Relaxed structures: Sr2BiSbO6

Hydrostatic pressure was applied to Sr2BiSbO6. The atoms and the lattice relaxed at each pressure.

Sr2BiSbO6 (R-3), relaxed in r2SCAN+SOC:
{"group": "R-3", "cell": {"a": 6.01, "c": 14.212}, "sites": [["Bi", "3b", 0, 0, 0.5], ["O", "18f", 0.0365, 0.432, 0.7479], ["Sb", "3a", 0, 0, 0], ["Sr", "6c", 0, 0, 0.241]]}

Sr2BiSbO6 (R-3), at 2 GPa, relaxed in r2SCAN:
{"group": "R-3", "cell": {"a": 5.981, "c": 14.123}, "sites": [["Bi", "3b", 0, 0, 0.5], ["O", "18f", 0.0355, 0.4317, 0.7479], ["Sb", "3a", 0, 0, 0], ["Sr", "6c", 0, 0, 0.2419]]}

Sr2BiSbO6 (R-3), at 2 GPa, relaxed in PBEsol:
{"group": "R-3", "cell": {"a": 5.972, "c": 14.074}, "sites": [["Bi", "3b", 0, 0, 0.5], ["O", "18f", 0.0357, 0.4281, 0.7488], ["Sb", "3a", 0, 0, 0], ["Sr", "6c", 0, 0, 0.2403]]}

Sr2BiSbO6 (R-3), at 2 GPa, relaxed in r2SCAN+SOC:
{"group": "R-3", "cell": {"a": 5.985, "c": 14.113}, "sites": [["Bi", "3b", 0, 0, 0.5], ["O", "18f", 0.0361, 0.4313, 0.748], ["Sb", "3a", 0, 0, 0], ["Sr", "6c", 0, 0, 0.2418]]}

Sr2BiSbO6 (R-3), at 4 GPa, relaxed in r2SCAN:
{"group": "R-3", "cell": {"a": 5.958, "c": 14.03}, "sites": [["Bi", "3b", 0, 0, 0.5], ["O", "18f", 0.0352, 0.431, 0.748], ["Sb", "3a", 0, 0, 0], ["Sr", "6c", 0, 0, 0.2426]]}

Sr2BiSbO6 (R-3), at 4 GPa, relaxed in r2SCAN+SOC:
{"group": "R-3", "cell": {"a": 5.963, "c": 14.019}, "sites": [["Bi", "3b", 0, 0, 0.5], ["O", "18f", 0.0357, 0.4305, 0.748], ["Sb", "3a", 0, 0, 0], ["Sr", "6c", 0, 0, 0.2425]]}

Sr2BiSbO6 (R-3), at 8 GPa, relaxed in r2SCAN:
{"group": "R-3", "cell": {"a": 5.92, "c": 13.851}, "sites": [["Bi", "3b", 0, 0, 0.5], ["O", "18f", 0.0347, 0.4295, 0.7481], ["Sb", "3a", 0, 0, 0], ["Sr", "6c", 0, 0, 0.2437]]}

Sr2BiSbO6 (R-3), at 8 GPa, relaxed in r2SCAN+SOC:
{"group": "R-3", "cell": {"a": 5.924, "c": 13.84}, "sites": [["Bi", "3b", 0, 0, 0.5], ["O", "18f", 0.0352, 0.4291, 0.7482], ["Sb", "3a", 0, 0, 0], ["Sr", "6c", 0, 0, 0.2437]]}
